Relaxed structures: P-3c1 Mg4Ta2O9(0001) on F-43m CdTe(111)A

3 cells of Mg4Ta2O9(0001) on 4 of CdTe(111)A, with [01-10] along [10-1]; the film is strained by +3.8% and +3.8% in the plane and −1.8% along its normal. The learned potential PET-MAD placed the film on the substrate, for up to three pairs of terminations. DFT then relaxed up to 6 Å on each side of the interface, with the rest of the substrate held and the rest of the film rigid, and the same atoms of each slab alone.

The interface (24 Cd, 36 Mg, 81 O, 18 Ta and 24 Te atoms), relaxed in r2SCAN+rVV10:
183
Lattice="9.2304 0 0 -4.6152 7.9938 0 0 0 56" pbc="T T F"
Cd 4.575 2.646 7.354
Te 0.01 0.002 7.988
Te 4.629 0.021 8.218
Te 2.324 4 8.218
Te 6.877 3.972 8.161
Cd 2.152 1.244 9.242
Cd 7.095 1.246 9.237
Cd -0.046 5.311 9.229
Cd 4.617 5.52 9.238
Te 2.308 1.332 12.057
Te 6.923 1.332 12.057
Te 0 5.329 12.057
Te 4.615 5.329 12.057
Cd 0 2.665 12.999
Cd 4.615 2.665 12.999
Cd -2.308 6.662 12.999
Cd 2.308 6.662 12.999
Te 0 2.665 15.825
Te 4.615 2.665 15.825
Te -2.308 6.662 15.825
Te 2.308 6.662 15.825
Cd 0 0 16.768
Cd 4.615 0 16.768
Cd -2.308 3.997 16.768
Cd 2.308 3.997 16.768
Te 0 0 19.594
Te 4.615 0 19.594
Te -2.308 3.997 19.594
Te 2.308 3.997 19.594
Cd 2.308 1.332 20.536
Cd 6.923 1.332 20.536
Cd 0 5.329 20.536
Cd 4.615 5.329 20.536
Te 2.248 1.327 23.346
Te 6.94 1.271 23.346
Te 4.631 5.363 23.346
Te -0.016 5.319 23.391
Cd 4.613 2.654 24.015
Cd -0.04 2.662 24.369
Cd 2.303 6.609 24.37
Cd -2.293 6.676 24.373
Te 4.601 2.635 26.924
Te -0.108 2.425 27.163
Te 2.526 6.663 27.165
Te -2.489 6.835 27.168
Cd 2.125 3.945 27.741
Cd -2.258 4.137 27.744
Cd 0.083 7.82 27.749
Mg 4.589 7.966 29.256
Mg 4.591 2.638 29.727
O 4.541 0.717 30.111
O 2.951 3.639 30.111
O 6.277 3.557 30.111
O 1.531 0.879 30.168
O 7.64 0.869 30.165
O 4.595 6.165 30.168
O 0.005 3.429 30.265
O -1.662 6.211 30.265
O 1.579 6.265 30.266
Mg -0.026 5.301 30.801
Ta 7.716 2.561 30.931
Ta 3.091 5.384 30.932
Ta -1.656 7.962 30.932
Mg 1.524 2.641 31.446
Mg 6.125 5.29 31.446
Mg 1.503 7.974 31.447
O 3.082 1.477 32.411
O 6.348 1.912 32.411
O -1.495 4.217 32.406
O 4.338 4.523 32.412
O 1.648 4.572 32.405
O -0.231 7.118 32.407
O -0.253 1.872 32.465
O 3.057 6.82 32.465
O -2.882 7.213 32.465
Mg 4.59 7.966 33.228
Mg 4.59 2.637 33.273
Mg -0.026 5.302 33.448
Ta 7.671 2.632 33.916
Ta 3.054 5.309 33.916
Ta -1.57 7.965 33.916
O 1.471 0.727 34.716
O 7.802 0.892 34.719
O 4.495 0.965 34.718
O 6.086 3.392 34.716
O -0.121 3.629 34.718
O 3.187 3.557 34.719
O 1.471 6.056 34.716
O -1.428 6.221 34.719
O 4.495 6.294 34.718
Mg 1.513 2.637 35.624
Mg 6.128 5.302 35.624
Mg 1.513 7.967 35.624
Mg 4.59 2.638 36.12
Mg -0.026 5.302 36.12
Mg 4.59 7.967 36.12
O 6.224 1.647 37.024
O 2.915 1.718 37.027
O 0.016 1.882 37.027
O 1.609 4.312 37.024
O -1.701 4.382 37.027
O 4.631 4.547 37.027
O -3.007 6.977 37.024
O 2.915 7.047 37.027
O 0.016 7.212 37.027
Ta 7.666 2.637 37.804
Ta 3.051 5.302 37.804
Ta -1.565 7.966 37.804
Mg 1.513 2.636 38.509
Mg 6.128 5.3 38.509
Mg 1.513 7.965 38.509
O 1.748 0.732 39.302
O 4.362 0.721 39.301
O 7.659 1.129 39.302
O -0.254 3.385 39.301
O 6.363 3.397 39.302
O 3.044 3.793 39.302
O 4.362 6.05 39.301
O 1.748 6.061 39.302
O -1.571 6.458 39.302
Mg 4.591 2.637 40.09
Mg -0.024 5.301 40.09
Mg 4.591 7.966 40.09
Ta 7.667 2.636 40.796
Ta 3.052 5.3 40.796
Ta -1.563 7.965 40.796
O -0.127 1.636 41.575
O 3.201 1.716 41.573
O 6.083 1.895 41.576
O 4.488 4.301 41.575
O -1.414 4.381 41.573
O 1.468 4.559 41.576
O -0.127 6.965 41.575
O 3.201 7.045 41.573
O -3.147 7.224 41.576
Mg 1.513 2.636 42.478
Mg 6.128 5.3 42.478
Mg 1.513 7.965 42.478
Mg 4.591 2.637 42.976
Mg -0.025 5.301 42.976
Mg 4.59 7.966 42.976
O 4.636 0.716 43.88
O 7.519 0.894 43.878
O 1.615 0.973 43.883
O 0.021 3.38 43.88
O 2.903 3.558 43.878
O 6.23 3.637 43.883
O 4.636 6.045 43.88
O -1.712 6.223 43.878
O 1.615 6.302 43.883
Ta 7.668 2.636 44.674
Ta 3.053 5.3 44.674
Ta -1.563 7.965 44.674
Mg 1.512 2.636 45.304
Mg 6.128 5.3 45.304
Mg 1.512 7.965 45.304
O 3.037 1.5 46.164
O -0.236 1.882 46.16
O 6.348 1.861 46.161
O -1.578 4.164 46.164
O 1.732 4.526 46.161
O 4.38 4.547 46.16
O 3.037 6.829 46.164
O -2.883 7.19 46.161
O -0.236 7.212 46.16
Mg 4.588 2.633 47.114
Mg -0.028 5.298 47.114
Mg 4.588 7.962 47.114
Ta 7.666 2.633 47.645
Ta 3.05 5.298 47.645
Ta -1.565 7.962 47.645
O 1.51 0.742 48.417
O 4.49 0.914 48.416
O 7.766 0.914 48.418
O 6.125 3.407 48.417
O -0.125 3.579 48.416
O 3.151 3.579 48.418
O 1.51 6.072 48.417
O -1.464 6.243 48.418
O 4.49 6.243 48.416
Mg 1.512 2.633 48.656
Mg 6.127 5.297 48.656
Mg 1.512 7.962 48.656

The strained slab of P-3c1 Mg4Ta2O9(0001) alone (36 Mg, 81 O and 18 Ta atoms), relaxed in r2SCAN+rVV10:
135
Lattice="9.2304 0 0 -4.6152 7.9938 0 0 0 32" pbc="T T F"
Mg 4.59 2.636 6.687
Mg -0.025 5.301 6.685
Mg 4.59 7.965 6.685
O 4.588 0.744 6.875
O 1.614 0.916 6.875
O 7.568 0.92 6.874
O -0.027 3.409 6.875
O 2.953 3.584 6.875
O 6.23 3.58 6.875
O 4.588 6.073 6.875
O -1.662 6.249 6.874
O 1.615 6.245 6.875
Ta 7.667 2.636 7.651
Ta 3.052 5.301 7.651
Ta -1.564 7.965 7.651
Mg 1.514 2.636 8.156
Mg 6.129 5.301 8.156
Mg 1.514 7.965 8.156
O 3.071 1.501 9.131
O -0.247 1.856 9.132
O 6.334 1.887 9.132
O -1.545 4.166 9.132
O 4.368 4.521 9.132
O 1.719 4.552 9.132
O 3.071 6.83 9.132
O -2.896 7.216 9.132
O -0.247 7.185 9.132
Mg 4.591 2.636 9.997
Mg -0.024 5.301 9.997
Mg 4.591 7.966 9.997
Ta 7.668 2.637 10.624
Ta 3.053 5.301 10.624
Ta -1.562 7.966 10.624
O 1.473 0.726 11.413
O 7.804 0.892 11.415
O 4.496 0.964 11.414
O 6.088 3.391 11.413
O -0.119 3.629 11.414
O 3.188 3.556 11.415
O 1.473 6.056 11.413
O -1.427 6.221 11.415
O 4.496 6.293 11.414
Mg 1.514 2.637 12.32
Mg 6.13 5.301 12.32
Mg 1.514 7.966 12.32
Mg 4.591 2.637 12.817
Mg -0.024 5.302 12.817
Mg 4.591 7.966 12.817
O 6.225 1.647 13.721
O 2.916 1.717 13.723
O 0.018 1.882 13.723
O 1.61 4.311 13.721
O -1.699 4.382 13.723
O 4.633 4.546 13.723
O -3.005 6.976 13.721
O 2.916 7.046 13.723
O 0.018 7.211 13.723
Ta 7.668 2.637 14.5
Ta 3.052 5.301 14.5
Ta -1.563 7.966 14.5
Mg 1.515 2.635 15.205
Mg 6.13 5.3 15.205
Mg 1.515 7.964 15.205
O 1.749 0.732 15.998
O 4.363 0.72 15.997
O 7.661 1.128 15.998
O -0.252 3.385 15.997
O 6.365 3.396 15.998
O 3.046 3.792 15.998
O 4.363 6.049 15.997
O 1.749 6.061 15.998
O -1.57 6.457 15.998
Mg 4.593 2.636 16.786
Mg -0.023 5.301 16.786
Mg 4.593 7.965 16.786
Ta 7.669 2.635 17.492
Ta 3.054 5.3 17.492
Ta -1.562 7.964 17.492
O -0.126 1.635 18.272
O 3.202 1.716 18.269
O 6.085 1.894 18.272
O 4.49 4.3 18.272
O -1.413 4.38 18.269
O 1.47 4.559 18.272
O -0.126 6.965 18.272
O 3.202 7.045 18.269
O -3.146 7.223 18.272
Mg 1.514 2.635 19.174
Mg 6.13 5.3 19.174
Mg 1.514 7.964 19.174
Mg 4.592 2.636 19.672
Mg -0.023 5.301 19.672
Mg 4.592 7.965 19.672
O 4.638 0.715 20.577
O 7.52 0.893 20.575
O 1.616 0.972 20.579
O 0.022 3.38 20.577
O 2.905 3.558 20.575
O 6.232 3.637 20.579
O 4.638 6.044 20.577
O -1.71 6.222 20.575
O 1.616 6.301 20.579
Ta 7.669 2.635 21.371
Ta 3.054 5.3 21.371
Ta -1.561 7.964 21.371
Mg 1.514 2.635 22
Mg 6.129 5.3 22
Mg 1.514 7.964 22
O 3.039 1.499 22.86
O -0.234 1.882 22.856
O 6.349 1.86 22.858
O -1.576 4.164 22.86
O 1.734 4.525 22.858
O 4.381 4.546 22.856
O 3.039 6.828 22.86
O -2.881 7.19 22.858
O -0.234 7.211 22.856
Mg 4.589 2.632 23.811
Mg -0.026 5.297 23.811
Mg 4.589 7.962 23.811
Ta 7.667 2.633 24.341
Ta 3.052 5.297 24.341
Ta -1.563 7.962 24.341
O 1.511 0.742 25.113
O 4.492 0.913 25.112
O 7.768 0.914 25.114
O 6.126 3.406 25.113
O -0.124 3.578 25.112
O 3.153 3.578 25.114
O 1.511 6.071 25.113
O -1.462 6.243 25.114
O 4.492 6.243 25.112
Mg 1.513 2.632 25.353
Mg 6.128 5.297 25.353
Mg 1.513 7.961 25.353

The interface (24 Cd, 36 Mg, 81 O, 18 Ta and 24 Te atoms), relaxed in r2SCAN+rVV10:
183
Lattice="9.2304 0 0 -4.6152 7.9938 0 0 0 57.6" pbc="T T F"
Te 4.694 0.045 6.89
Te 9.175 0.044 6.889
Te 6.935 3.925 6.886
Cd 2.319 0.763 8.094
Cd 6.935 1.339 8.112
Cd -0.489 5.624 8.095
Cd 5.13 5.624 8.1
Te 2.308 1.342 10.849
Te 6.923 1.333 10.93
Te 0.007 5.325 10.851
Te 4.607 5.325 10.852
Cd 0 2.665 11.809
Cd 4.615 2.665 11.809
Cd -2.308 6.662 11.809
Cd 2.308 6.662 11.809
Te 0 2.665 14.635
Te 4.615 2.665 14.635
Te -2.308 6.662 14.635
Te 2.308 6.662 14.635
Cd 0 0 15.577
Cd 4.615 0 15.577
Cd -2.308 3.997 15.577
Cd 2.308 3.997 15.577
Te 0 0 18.403
Te 4.615 0 18.403
Te -2.308 3.997 18.403
Te 2.308 3.997 18.403
Cd 2.308 1.332 19.345
Cd 6.923 1.332 19.345
Cd 0 5.329 19.345
Cd 4.615 5.329 19.345
Te 2.308 1.332 22.172
Te 6.923 1.332 22.172
Te 0 5.329 22.172
Te 4.615 5.329 22.172
Cd -0.003 2.664 23.034
Cd 4.621 2.665 23.006
Cd -2.307 6.656 23.052
Cd 2.314 6.66 23.423
Te 0.167 2.728 25.83
Te 4.699 2.746 25.788
Te -2.171 6.773 25.855
Cd -2.184 4.063 26.039
Te 2.366 6.72 26.477
Cd 0.273 0.165 27.046
Cd 4.529 0.267 27.227
Cd 2.464 3.824 27.236
Te 2.472 1.45 28.862
Mg 3.282 2.052 31.655
O 4.914 1.148 32.144
O 0.349 3.786 32.145
O 3.305 3.922 32.136
O -1.318 6.643 32.148
O 1.692 1.121 32.211
O 7.932 1.306 32.163
O 6.282 3.778 32.151
O 4.946 6.432 32.161
O 1.649 6.463 32.16
Mg 3.307 7.398 32.233
Mg -1.303 4.738 32.264
Ta 0.247 2.076 32.926
Ta 4.83 4.703 32.909
Ta 0.21 7.428 32.912
Mg 6.381 2.075 33.42
Mg 1.762 4.736 33.42
Mg -2.85 7.394 33.435
O 6.193 0.145 34.391
O 3.541 0.176 34.425
O 0.18 0.533 34.406
O 1.54 2.826 34.434
O -1.094 2.885 34.391
O 4.828 3.222 34.422
O -3.028 5.472 34.394
O 3.528 5.537 34.387
O 0.182 5.854 34.389
Mg 3.302 2.074 35.237
Mg -1.311 4.737 35.318
Mg 3.301 7.401 35.321
Ta 0.231 2.075 35.898
Ta 4.844 4.732 35.892
Ta 0.22 7.403 35.893
O 8.013 1.081 36.69
O 4.704 1.153 36.691
O 1.805 1.317 36.692
O 3.398 3.745 36.69
O 0.088 3.818 36.691
O 6.42 3.981 36.692
O -1.218 6.41 36.69
O 4.704 6.482 36.691
O 1.805 6.646 36.692
Mg 6.379 2.072 37.597
Mg 1.764 4.736 37.597
Mg -2.851 7.401 37.597
Mg 3.302 2.072 38.094
Mg -1.313 4.737 38.094
Mg 3.302 7.401 38.094
O 3.261 0.162 39
O 0.362 0.328 38.998
O 6.285 0.398 39
O -1.354 2.826 39
O 4.977 2.992 38.998
O 1.669 3.063 39
O 3.262 5.491 39
O -2.946 5.727 39
O 0.362 5.657 38.998
Ta 0.226 2.071 39.777
Ta 4.841 4.736 39.777
Ta 0.226 7.401 39.777
Mg 6.381 2.071 40.483
Mg 1.766 4.736 40.483
Mg -2.85 7.4 40.483
O 4.848 0.916 41.274
O 1.529 1.311 41.275
O 8.146 1.323 41.275
O 0.233 3.581 41.274
O 3.531 3.987 41.275
O 6.144 3.976 41.275
O 4.848 6.245 41.274
O 1.529 6.641 41.275
O -1.084 6.652 41.275
Mg 3.304 2.073 42.063
Mg -1.312 4.737 42.063
Mg 3.304 7.402 42.063
Ta 0.227 2.072 42.77
Ta 4.843 4.736 42.77
Ta 0.227 7.401 42.77
O 6.426 0.151 43.549
O 0.077 0.329 43.549
O 3.406 0.408 43.546
O 1.811 2.816 43.549
O 4.692 2.994 43.549
O -1.209 3.073 43.546
O -2.804 5.48 43.549
O 0.077 5.659 43.549
O 3.406 5.738 43.546
Mg 6.381 2.071 44.452
Mg 1.765 4.736 44.452
Mg -2.85 7.4 44.452
Mg 3.304 2.072 44.949
Mg -1.312 4.737 44.949
Mg 3.304 7.401 44.949
O 1.662 1.072 45.852
O 4.99 1.151 45.854
O 7.872 1.328 45.856
O 6.277 3.737 45.852
O 0.375 3.816 45.854
O 3.257 3.992 45.856
O 1.662 6.401 45.852
O 4.99 6.48 45.854
O -1.359 6.657 45.856
Ta 0.228 2.072 46.648
Ta 4.843 4.737 46.648
Ta 0.228 7.401 46.648
Mg 6.38 2.071 47.278
Mg 1.765 4.735 47.278
Mg -2.85 7.4 47.278
O 3.512 0.159 48.138
O 6.159 0.18 48.134
O 0.239 0.542 48.135
O -1.104 2.823 48.138
O 1.544 2.845 48.134
O 4.854 3.206 48.135
O -3.072 5.509 48.134
O 3.512 5.488 48.138
O 0.239 5.871 48.135
Mg 3.305 2.068 49.088
Mg -1.31 4.732 49.088
Mg 3.305 7.397 49.088
Ta 0.229 2.069 49.618
Ta 4.844 4.734 49.618
Ta 0.229 7.398 49.618
O 4.745 1.124 50.389
O 8.019 1.122 50.39
O 1.768 1.297 50.391
O 0.13 3.789 50.389
O 3.403 3.786 50.39
O 6.383 3.961 50.391
O -1.212 6.451 50.39
O 4.745 6.453 50.389
O 1.768 6.626 50.391
Mg 6.383 2.068 50.63
Mg 1.768 4.733 50.63
Mg -2.848 7.398 50.63
